Relaxed structures: P63/mmc Ru(10-10) on C2/m Nb2Se(001)

4 cells of Ru(10-10) on 2 of Nb2Se(001), with [2-423] along [010]; the film is strained by +4.7% and −0.6% in the plane and −1.0% along its normal. The learned potential PET-MAD placed the film on the substrate, for up to three pairs of terminations. DFT then relaxed up to 6 Å on each side of the interface, with the rest of the substrate held and the rest of the film rigid, and the same atoms of each slab alone.

The interface (Nb32Ru40Se16), relaxed in r2SCAN+rVV10:
88
Lattice="-6.8528 0 0 -1.7132 -6.9977 0 0 0 40.96" pbc="T T F"
Se -5.144 -5.763 6.501
Se -1.717 -5.763 6.501
Nb -6.857 -3.773 6.722
Nb -3.431 -3.773 6.722
Se -5.143 -1.762 6.894
Se -1.717 -1.762 6.894
Nb -6.855 -6.512 8.544
Nb -3.429 -6.512 8.544
Nb -5.143 -4.078 8.764
Nb -1.717 -4.078 8.764
Nb -6.857 -1.779 8.953
Nb -3.431 -1.779 8.953
Nb -5.14 -6.387 10.87
Nb -1.713 -6.387 10.87
Nb -6.853 -4.156 11.062
Nb -3.426 -4.156 11.062
Nb -5.14 -1.761 11.275
Nb -1.713 -1.761 11.275
Se -6.853 -6.427 12.86
Se -3.426 -6.427 12.86
Se -6.853 -2.426 13.264
Se -3.426 -2.426 13.264
Nb -5.14 -4.428 13.425
Nb -1.713 -4.428 13.425
Nb -6.853 -3.39 15.711
Nb -3.426 -3.39 15.711
Se -5.14 -5.391 15.872
Se -1.713 -5.391 15.872
Se -5.14 -1.39 16.276
Se -1.713 -1.39 16.276
Nb -6.853 -6.056 17.861
Nb -3.426 -6.056 17.861
Nb -5.14 -3.661 18.075
Nb -1.713 -3.661 18.075
Nb -6.854 -1.425 18.257
Nb -3.43 -1.423 18.256
Nb -5.134 -5.977 20.219
Nb -1.676 -5.982 20.203
Nb -6.827 -3.762 20.332
Nb -3.446 -3.753 20.332
Nb -5.121 -1.337 20.533
Nb -1.709 -1.335 20.568
Se -3.384 -6.114 22.198
Se -6.824 -5.95 22.213
Se -6.825 -2.075 22.47
Nb -1.894 -3.964 22.629
Se -3.445 -1.891 22.625
Nb -4.981 -4.069 22.945
Ru -3.193 -5.687 24.635
Ru -5.783 -2.15 24.74
Ru -3.61 -0.438 24.723
Ru -7.788 -3.959 24.811
Ru -3.395 -3.09 25.376
Ru -7.658 -6.563 25.461
Ru -5.482 -4.82 25.461
Ru -1.247 -1.288 25.477
Ru -2.1 -4.807 26.941
Ru -4.644 -1.342 26.939
Ru -4.231 -6.538 26.956
Ru -6.766 -3.015 26.999
Ru -6.607 -5.71 27.725
Ru -4.422 -3.916 27.708
Ru -2.289 -2.185 27.705
Ru -0.149 -0.395 27.695
Ru -3.153 -5.676 29.268
Ru -1.015 -3.927 29.272
Ru -5.719 -2.18 29.269
Ru -3.573 -0.428 29.276
Ru -7.648 -6.552 30.021
Ru -5.506 -4.803 30.021
Ru -3.365 -3.054 30.021
Ru -1.223 -1.304 30.021
Ru -4.221 -6.554 31.603
Ru -2.08 -4.804 31.603
Ru -6.791 -3.055 31.603
Ru -4.65 -1.306 31.603
Ru -6.577 -5.681 32.358
Ru -4.436 -3.931 32.358
Ru -2.294 -2.182 32.358
Ru -0.153 -0.432 32.358
Ru -3.152 -5.68 33.872
Ru -1.01 -3.931 33.872
Ru -5.721 -2.181 33.872
Ru -3.58 -0.432 33.872
Ru -7.649 -6.553 34.507
Ru -5.507 -4.804 34.507
Ru -3.366 -3.054 34.507
Ru -1.224 -1.305 34.507

The strained slab of P63/mmc Ru(10-10) alone (Ru40), relaxed in r2SCAN+rVV10:
40
Lattice="-6.8528 0 0 -1.7132 -6.9977 0 0 0 23.04" pbc="T T F"
Ru -3.145 -5.666 6.659
Ru -1.003 -3.917 6.659
Ru -5.715 -2.167 6.659
Ru -3.573 -0.419 6.659
Ru -7.641 -6.543 7.29
Ru -5.499 -4.793 7.29
Ru -3.358 -3.044 7.29
Ru -1.216 -1.295 7.29
Ru -4.215 -6.544 8.816
Ru -2.073 -4.793 8.816
Ru -6.785 -3.045 8.816
Ru -4.642 -1.295 8.817
Ru -6.571 -5.666 9.565
Ru -4.429 -3.916 9.565
Ru -2.288 -2.168 9.565
Ru -0.146 -0.417 9.565
Ru -3.144 -5.666 11.146
Ru -1.003 -3.917 11.147
Ru -5.714 -2.167 11.147
Ru -3.572 -0.418 11.147
Ru -7.641 -6.54 11.883
Ru -5.5 -4.791 11.883
Ru -3.358 -3.042 11.883
Ru -1.217 -1.292 11.883
Ru -4.215 -6.542 13.466
Ru -2.073 -4.793 13.466
Ru -6.784 -3.043 13.466
Ru -4.643 -1.294 13.466
Ru -6.57 -5.669 14.22
Ru -4.429 -3.92 14.22
Ru -2.287 -2.17 14.22
Ru -0.146 -0.421 14.22
Ru -3.145 -5.668 15.735
Ru -1.003 -3.919 15.735
Ru -5.715 -2.17 15.735
Ru -3.573 -0.42 15.735
Ru -7.642 -6.541 16.369
Ru -5.501 -4.792 16.369
Ru -3.359 -3.042 16.369
Ru -1.218 -1.293 16.369
